Relaxed crystal structures

MnCoSi (Pnma), relaxed in r2SCAN+rVV10:
{"group": "Pnma", "cell": {"a": 5.738, "b": 3.687, "c": 6.741}, "sites": [["Mn", "4c", 0.0179, 0.25, 0.1871], ["Co", "4c", 0.1613, 0.25, 0.5584], ["Si", "4c", 0.7744, 0.25, 0.6218]]}

Mn3CoSi (P213), relaxed in r2SCAN+rVV10:
{"group": "P2_13", "cell": {"a": 6.254}, "sites": [["Mn", "12b", 0.1232, 0.2024, 0.4551], ["Co", "4a", 0.6828, 0.6828, 0.6828], ["Si", "4a", 0.0654, 0.0654, 0.0654]]}

MnCoSi2 (P21), relaxed in r2SCAN+rVV10:
{"group": "P2_1", "cell": {"a": 4.46, "b": 4.422, "c": 4.478, "beta": 89.49}, "sites": [["Mn", "2a", 0.1343, 0.137, 0.8947], ["Co", "2a", 0.3598, 0.8557, 0.3914], ["Si", "2a", 0.8401, 0.8394, 0.5912], ["Si", "2a", 0.648, 0.1522, 0.0952]]}

Mn2CoSi (Pnma), relaxed in r2SCAN+rVV10:
{"group": "Pnma", "cell": {"a": 4.635, "b": 8.163, "c": 5.019}, "sites": [["Mn", "8d", 0.2496, 0.0028, 0.3497], ["Co", "4c", 0.9451, 0.25, 0.9212], ["Si", "4c", 0.9406, 0.25, 0.4314]]}

Mn3Co2Si3 (P63/mcm), relaxed in r2SCAN+rVV10:
{"group": "P6_3/mcm", "cell": {"a": 6.775, "c": 4.741}, "sites": [["Mn", "6g", 0.2369, 0, 0.25], ["Co", "4d", "1/3", "2/3", 0], ["Si", "6g", 0.5932, 0, 0.25]]}

Mn2CoSi (F-43m), relaxed in r2SCAN+rVV10:
{"group": "F-43m", "cell": {"a": 5.618}, "sites": [["Mn", "4a", 0, 0, 0], ["Mn", "4c", 0.25, 0.25, 0.25], ["Co", "4b", 0.5, 0.5, 0.5], ["Si", "4d", 0.75, 0.75, 0.75]]}

Mn3CoSi (Cmcm), relaxed in r2SCAN+rVV10:
{"group": "Cmcm", "cell": {"a": 4.02, "b": 15.163, "c": 4.014}, "sites": [["Mn", "4c", 0, 0.0576, 0.25], ["Mn", "4c", 0, 0.4438, 0.25], ["Mn", "4c", 0, 0.654, 0.25], ["Co", "4c", 0, 0.25, 0.25], ["Si", "4c", 0, 0.8344, 0.25]]}

Mn5Co3Si2 (I41md), relaxed in r2SCAN+rVV10:
{"group": "I4_1md", "cell": {"a": 4.01, "c": 29.637}, "sites": [["Co", "4a", 0, 0, 0], ["Co", "4a", 0, 0, 0.4994], ["Co", "4a", 0, 0, 0.0979], ["Mn", "4a", 0, 0, 0.7982], ["Mn", "4a", 0, 0, 0.596], ["Mn", "4a", 0, 0, 0.4], ["Mn", "4a", 0, 0, 0.9011], ["Mn", "4a", 0, 0, 0.2013], ["Si", "4a", 0, 0, 0.2949], ["Si", "4a", 0, 0, 0.7071]]}

Mn5Co3Si2 (I41md), relaxed in r2SCAN+rVV10:
{"group": "I4_1md", "cell": {"a": 3.951, "c": 30.447}, "sites": [["Co", "4a", 0, 0, -0.0009], ["Co", "4a", 0, 0, 0.5], ["Co", "4a", 0, 0, 0.597], ["Mn", "4a", 0, 0, 0.7974], ["Mn", "4a", 0, 0, 0.0956], ["Mn", "4a", 0, 0, 0.4008], ["Mn", "4a", 0, 0, 0.9002], ["Mn", "4a", 0, 0, 0.2023], ["Si", "4a", 0, 0, 0.2941], ["Si", "4a", 0, 0, 0.7063]]}

Mn2Co2Si (I41md), relaxed in r2SCAN+rVV10:
{"group": "I4_1md", "cell": {"a": 4.039, "c": 28.225}, "sites": [["Co", "4a", 0, 0, -0.0001], ["Co", "4a", 0, 0, 0.5], ["Co", "4a", 0, 0, 0.098], ["Co", "4a", 0, 0, 0.5985], ["Mn", "4a", 0, 0, 0.8002], ["Mn", "4a", 0, 0, 0.3982], ["Mn", "4a", 0, 0, 0.8995], ["Mn", "4a", 0, 0, 0.2004], ["Si", "4a", 0, 0, 0.2998], ["Si", "4a", 0, 0, 0.7068]]}
